Relaxed surfaces of Pr13In4As10 (Immm)

Miller indices refer to the conventional cell with roughly a = 4.5 Å, b = 4.2 Å, c = 82.5 Å. A slab's termination, or an adsorbate's site, needn't be the most stable one. Unless it was free, the lattice is the bulk crystal's, which may come from another functional.

A (110) slab with H added as an adsorbate (30 As, 1 H, 12 In and 39 Pr atoms), relaxed in RPBE with the first 30 atoms held:
82
Lattice="6.2121 0 0 -3.106 41.6474 0 0 0 23.322" pbc="T T F"
In 1.149 1.494 6.585
In -1.957 40.153 6.585
Pr 4.047 0 6.687
In 5.225 3.117 8.014
Pr 2.037 4.198 8.04
Pr -1.069 37.449 8.041
In 2.119 38.53 8.014
As 1.767 7.104 8.059
As 4.828 10.122 8.083
As 1.7 13.183 8.087
As 4.798 16.237 8.093
As 1.689 19.295 8.094
As -1.417 22.353 8.094
As 1.692 25.41 8.093
As -1.406 28.464 8.087
As 1.722 31.525 8.083
As -1.339 34.543 8.059
Pr 1.718 10.19 8.239
Pr 4.803 13.217 8.239
Pr 1.69 16.254 8.236
Pr -1.419 19.3 8.236
Pr 1.688 22.347 8.236
Pr -1.416 25.393 8.236
Pr 1.697 28.43 8.239
Pr -1.388 31.457 8.239
Pr 4.876 7.22 8.251
Pr 1.77 34.428 8.25
Pr 0.175 0 9.635
In 3.281 1.421 9.635
In 0.175 40.226 9.635
In 1.484 3.249 11.108
Pr 4.6 4.153 11.106
Pr 1.684 37.488 11.107
Pr 1.635 7.087 11.194
As 4.748 7.092 11.178
As 1.665 10.096 11.19
Pr 4.773 10.169 11.194
Pr 1.675 13.189 11.193
As 4.781 13.188 11.191
As 1.679 16.234 11.19
Pr 4.785 16.246 11.19
As -1.426 19.293 11.19
Pr 1.68 19.292 11.189
Pr -1.427 22.346 11.189
As 1.678 22.344 11.189
As -1.431 25.403 11.189
Pr 1.675 25.391 11.189
Pr -1.439 28.447 11.191
As 1.667 28.446 11.191
As -1.452 31.54 11.187
Pr 1.655 31.464 11.189
Pr -1.462 34.549 11.191
As 1.638 34.54 11.175
In -1.4 38.408 11.35
In 2.791 40.214 12.637
In 5.971 1.474 12.732
Pr 2.9 0.172 12.881
Pr 4.666 7.147 14.123
Pr 1.629 10.139 14.137
Pr 4.764 13.192 14.143
Pr 1.671 16.237 14.14
Pr -1.432 19.29 14.142
Pr 1.672 22.341 14.141
Pr -1.443 25.393 14.14
Pr 1.643 28.433 14.141
Pr -1.51 31.479 14.131
Pr 1.509 34.455 14.11
In 0.819 38.565 14.181
Pr 1.387 4.059 14.292
As 1.562 7.001 14.318
As 4.732 10.073 14.291
As 1.654 13.148 14.292
As 4.773 16.218 14.285
As 1.67 19.282 14.283
As -1.438 22.347 14.283
As 1.659 25.409 14.284
As -1.468 28.476 14.292
As 1.591 31.542 14.287
As -1.606 34.613 14.326
In 4.429 3.335 14.415
Pr -2.098 37.49 14.372
H 2.794 2.113 14.498

A (110) slab with H added as an adsorbate (30 As, 1 H, 12 In and 39 Pr atoms), relaxed in RPBE with the first 51 atoms held:
82
Lattice="6.2121 0 0 -3.106 41.6474 0 0 0 23.322" pbc="T T F"
Pr 1.142 4.156 6.518
As 1.557 7.04 6.51
As 4.732 10.094 6.536
As 1.66 13.163 6.533
As 4.778 16.228 6.541
As 1.677 19.291 6.541
As -1.429 22.356 6.541
As 1.672 25.42 6.541
As -1.446 28.484 6.533
As 1.626 31.553 6.536
As -1.548 34.607 6.51
Pr -1.964 37.492 6.518
In 4.061 3.091 6.553
In 0.955 38.557 6.554
Pr 4.671 7.177 6.703
Pr 1.632 10.164 6.688
Pr 4.77 13.203 6.687
Pr 1.676 16.245 6.684
Pr -1.427 19.298 6.683
Pr 1.679 22.35 6.683
Pr -1.431 25.402 6.684
Pr 1.664 28.444 6.687
Pr -1.474 31.483 6.688
Pr 1.565 34.47 6.702
Pr 2.992 0 7.998
In 6.032 1.437 8.112
In 2.927 40.211 8.112
In 1.684 3.223 9.635
Pr 4.79 4.083 9.635
As 4.79 7.034 9.635
Pr 1.684 7.134 9.635
As 1.684 10.087 9.635
Pr 4.79 10.158 9.635
Pr 1.684 13.196 9.635
As 4.79 13.166 9.635
As 1.684 16.229 9.635
Pr 4.79 16.246 9.635
As -1.422 19.293 9.635
Pr 1.684 19.296 9.635
Pr -1.422 22.351 9.635
As 1.684 22.355 9.635
As -1.422 25.419 9.635
Pr 1.684 25.402 9.635
Pr -1.422 28.452 9.635
As 1.684 28.481 9.635
Pr 1.684 31.49 9.635
As -1.422 31.56 9.635
Pr -1.422 34.513 9.635
As 1.684 34.613 9.635
Pr 1.684 37.564 9.635
In -1.422 38.424 9.635
Pr 0.342 0 11.121
In 3.412 1.443 11.22
In 0.308 40.205 11.216
Pr 4.871 7.195 12.571
Pr 1.717 10.17 12.585
Pr 4.803 13.207 12.584
Pr 1.689 16.249 12.586
Pr -1.419 19.298 12.587
Pr 1.687 22.35 12.587
Pr -1.417 25.399 12.586
Pr 1.697 28.441 12.584
Pr -1.389 31.478 12.585
Pr 1.765 34.454 12.571
As 4.83 10.101 12.741
As 1.701 13.166 12.733
As 4.799 16.229 12.729
As 1.69 19.292 12.726
As -1.416 22.356 12.726
As 1.693 25.419 12.729
As -1.405 28.482 12.733
As 1.723 31.547 12.741
In 5.229 3.123 12.824
Pr 2.026 4.131 12.837
As 1.77 7.056 12.754
As -1.336 34.593 12.755
Pr -1.081 37.519 12.838
In 2.123 38.523 12.823
Pr 0.865 41.643 14.178
In 1.023 1.479 14.42
In -2.088 40.166 14.429
H 2.782 41.633 15.46

A (110) slab (30 As, 12 In and 39 Pr atoms), relaxed in RPBE with the first 30 atoms held:
81
Lattice="6.2121 0 0 -3.106 41.6474 0 0 0 23.322" pbc="T T F"
In 1.149 1.494 6.585
In -1.957 40.153 6.585
Pr 4.047 0 6.687
In 5.225 3.117 8.014
Pr 2.037 4.198 8.04
Pr -1.069 37.449 8.041
In 2.119 38.53 8.014
As 1.767 7.104 8.059
As 4.828 10.122 8.083
As 1.7 13.183 8.087
As 4.798 16.237 8.093
As 1.689 19.295 8.094
As -1.417 22.353 8.094
As 1.692 25.41 8.093
As -1.406 28.464 8.087
As 1.722 31.525 8.083
As -1.339 34.543 8.059
Pr 1.718 10.19 8.239
Pr 4.803 13.217 8.239
Pr 1.69 16.254 8.236
Pr -1.419 19.3 8.236
Pr 1.688 22.347 8.236
Pr -1.416 25.393 8.236
Pr 1.697 28.43 8.239
Pr -1.388 31.457 8.239
Pr 4.876 7.22 8.251
Pr 1.77 34.428 8.25
Pr 0.175 0 9.635
In 3.281 1.421 9.635
In 0.175 40.226 9.635
Pr 4.814 4.158 11.097
Pr 1.708 37.491 11.097
Pr 1.653 7.099 11.194
As 4.752 7.108 11.175
As 1.657 10.108 11.187
Pr 4.764 10.183 11.19
Pr 1.668 13.199 11.19
As 4.774 13.2 11.19
As 1.675 16.242 11.188
Pr 4.781 16.254 11.189
As -1.429 19.299 11.189
Pr 1.678 19.297 11.188
Pr -1.428 22.348 11.188
As 1.677 22.346 11.189
As -1.431 25.404 11.188
Pr 1.675 25.392 11.189
Pr -1.437 28.447 11.19
As 1.668 28.447 11.19
As -1.449 31.541 11.187
Pr 1.658 31.464 11.19
Pr -1.453 34.55 11.194
As 1.646 34.541 11.176
In 1.726 3.27 11.348
In -1.381 38.38 11.348
In 5.952 1.457 12.671
In 2.846 40.192 12.672
Pr 2.93 0.001 12.806
Pr 4.625 7.192 14.11
Pr 1.602 10.171 14.131
Pr 4.752 13.214 14.141
Pr 1.664 16.251 14.14
Pr -1.435 19.299 14.142
Pr 1.671 22.344 14.141
Pr -1.442 25.392 14.14
Pr 1.646 28.43 14.141
Pr -1.503 31.476 14.131
Pr 1.52 34.457 14.111
In 3.966 3.146 14.179
In 0.858 38.505 14.179
As 1.507 7.045 14.329
As 4.701 10.107 14.288
As 1.64 13.172 14.293
As 4.765 16.235 14.284
As 1.666 19.294 14.283
As -1.44 22.354 14.282
As 1.659 25.412 14.283
As -1.467 28.475 14.292
As 1.595 31.543 14.288
As -1.599 34.605 14.331
Pr 1.034 4.172 14.382
Pr -2.074 37.478 14.383
